Relaxed surfaces of Ti3AlC2 (P63/mmc)

Miller indices refer to the conventional cell with roughly a = 3.1 Å, c = 18.6 Å. A slab's termination, or an adsorbate's site, needn't be the most stable one. Unless it was free, the lattice is the bulk crystal's, which may come from another functional.

A (0001) slab with H added as an adsorbate (Al8C16HTi24), relaxed in RPBE with the first 24 atoms held:
49
Lattice="6.1958 0 0 -3.0979 5.3657 0 0 0 31.1785" pbc="T T F"
Al 0 0 6.145
Al 3.098 0 6.145
Al -1.549 2.683 6.145
Al 1.549 2.683 6.145
Ti 0 1.789 8.414
Ti 3.098 1.789 8.414
Ti -1.549 4.471 8.414
Ti 1.549 4.471 8.414
C 1.549 0.894 9.506
C 4.647 0.894 9.506
C 0 3.577 9.506
C 3.098 3.577 9.506
Ti 0 0 10.799
Ti 3.098 0 10.799
Ti -1.549 2.683 10.799
Ti 1.549 2.683 10.799
C 0 1.789 12.102
C 3.098 1.789 12.102
C -1.549 4.471 12.102
C 1.549 4.471 12.102
Ti 1.549 0.894 13.18
Ti 4.647 0.894 13.18
Ti 0 3.577 13.18
Ti 3.098 3.577 13.18
Al -1.549 2.683 15.505
Al 1.549 2.686 15.504
Al 0.003 5.364 15.504
Al 3.095 5.364 15.504
Ti 1.549 0.894 17.826
Ti 4.647 0.892 17.826
Ti 0.002 3.578 17.826
Ti 3.096 3.578 17.826
C 0.001 1.788 18.899
C 3.097 1.788 18.899
C -1.549 4.472 18.899
C 1.549 4.471 18.909
Ti 0.009 0.005 20.197
Ti 3.089 0.005 20.197
Ti -1.549 2.683 20.185
Ti 1.549 2.672 20.197
C 1.549 0.894 21.547
C 4.647 0.889 21.515
C 0.005 3.58 21.515
C 3.093 3.58 21.515
Ti 1.549 4.471 22.54
Ti -0.027 1.804 22.559
Ti 3.125 1.804 22.559
Ti -1.549 4.44 22.559
H -1.549 2.683 23.598

A (0001) slab with H added as an adsorbate (Al8C16HTi24), relaxed in RPBE with the first 24 atoms held:
49
Lattice="6.1958 0 0 -3.0979 5.3657 0 0 0 31.1785" pbc="T T F"
Al 0 0 6.145
Al 3.098 0 6.145
Al -1.549 2.683 6.145
Al 1.549 2.683 6.145
Ti 0 1.789 8.414
Ti 3.098 1.789 8.414
Ti -1.549 4.471 8.414
Ti 1.549 4.471 8.414
C 1.549 0.894 9.506
C 4.647 0.894 9.506
C 0 3.577 9.506
C 3.098 3.577 9.506
Ti 0 0 10.799
Ti 3.098 0 10.799
Ti -1.549 2.683 10.799
Ti 1.549 2.683 10.799
C 0 1.789 12.102
C 3.098 1.789 12.102
C -1.549 4.471 12.102
C 1.549 4.471 12.102
Ti 1.549 0.894 13.18
Ti 4.647 0.894 13.18
Ti 0 3.577 13.18
Ti 3.098 3.577 13.18
Al 0.001 0 15.504
Al 3.097 0 15.504
Al -1.549 2.683 15.506
Al 1.549 2.682 15.504
Ti 1.549 0.894 17.824
Ti 4.647 0.897 17.828
Ti -0.002 3.576 17.828
Ti 3.1 3.576 17.828
C -0.003 1.79 18.907
C 3.101 1.79 18.907
C -1.549 4.468 18.907
C 1.549 4.471 18.895
Ti -1.549 2.683 20.214
Ti 1.549 2.686 20.189
Ti 0.003 5.364 20.189
Ti 3.095 5.364 20.189
C 1.549 0.894 21.4
C 4.647 0.901 21.571
C -0.006 3.574 21.571
C 3.104 3.574 21.571
Ti 0.073 1.747 22.563
Ti 3.025 1.747 22.563
Ti 1.549 4.471 22.56
Ti -1.549 4.555 22.563
H 1.549 0.894 23.778

A (0001) slab with N added as an adsorbate (Al8C16NTi24), relaxed in RPBE with the first 24 atoms held:
49
Lattice="6.1958 0 0 -3.0979 5.3657 0 0 0 31.1785" pbc="T T F"
Al 0 0 6.145
Al 3.098 0 6.145
Al -1.549 2.683 6.145
Al 1.549 2.683 6.145
Ti 0 1.789 8.414
Ti 3.098 1.789 8.414
Ti -1.549 4.471 8.414
Ti 1.549 4.471 8.414
C 1.549 0.894 9.506
C 4.647 0.894 9.506
C 0 3.577 9.506
C 3.098 3.577 9.506
Ti 0 0 10.799
Ti 3.098 0 10.799
Ti -1.549 2.683 10.799
Ti 1.549 2.683 10.799
C 0 1.789 12.102
C 3.098 1.789 12.102
C -1.549 4.471 12.102
C 1.549 4.471 12.102
Ti 1.549 0.894 13.18
Ti 4.647 0.894 13.18
Ti 0 3.577 13.18
Ti 3.098 3.577 13.18
Al 0 0 15.503
Al 3.098 0 15.502
Al -1.549 2.683 15.502
Al 1.549 2.683 15.502
Ti 1.553 0.896 17.816
Ti 4.643 0.896 17.816
Ti 0 3.577 17.816
Ti 3.098 3.573 17.816
C 0 1.793 18.898
C 3.098 1.789 18.903
C -1.545 4.469 18.898
C 1.545 4.469 18.898
Ti 0 0 20.141
Ti -1.53 2.694 20.197
Ti 1.53 2.694 20.197
Ti 0 5.344 20.197
C 1.557 0.899 21.473
C 4.639 0.899 21.473
C 3.098 3.568 21.473
C 0 3.577 21.607
Ti 3.098 1.789 22.498
Ti 0 1.664 22.619
Ti -1.657 4.534 22.619
Ti 1.657 4.534 22.619
N 0 0 23.67

A (0001) slab with N added as an adsorbate (Al8C16NTi24), relaxed in RPBE with the first 24 atoms held:
49
Lattice="6.1958 0 0 -3.0979 5.3657 0 0 0 31.1785" pbc="T T F"
Al 0 0 6.145
Al 3.098 0 6.145
Al -1.549 2.683 6.145
Al 1.549 2.683 6.145
Ti 0 1.789 8.414
Ti 3.098 1.789 8.414
Ti -1.549 4.471 8.414
Ti 1.549 4.471 8.414
C 1.549 0.894 9.506
C 4.647 0.894 9.506
C 0 3.577 9.506
C 3.098 3.577 9.506
Ti 0 0 10.799
Ti 3.098 0 10.799
Ti -1.549 2.683 10.799
Ti 1.549 2.683 10.799
C 0 1.789 12.102
C 3.098 1.789 12.102
C -1.549 4.471 12.102
C 1.549 4.471 12.102
Ti 1.549 0.894 13.18
Ti 4.647 0.894 13.18
Ti 0 3.577 13.18
Ti 3.098 3.577 13.18
Al 0 0 15.507
Al 3.098 0 15.507
Al -1.549 2.683 15.51
Al 1.549 2.683 15.507
Ti 1.549 0.894 17.815
Ti 4.647 0.903 17.835
Ti -0.008 3.573 17.835
Ti 3.105 3.573 17.835
C -0.004 1.791 18.911
C 3.102 1.791 18.911
C -1.549 4.467 18.911
C 1.549 4.471 18.887
Ti 0.003 0.002 20.187
Ti 3.095 0.002 20.187
Ti 1.549 2.68 20.187
Ti -1.549 2.683 20.266
C 1.549 0.894 21.315
C 4.647 0.88 21.584
C 0.013 3.584 21.584
C 3.085 3.584 21.584
Ti 1.549 4.471 22.533
Ti 0.119 1.72 22.615
Ti 2.979 1.72 22.615
Ti -1.549 4.609 22.615
N 1.549 0.894 23.739
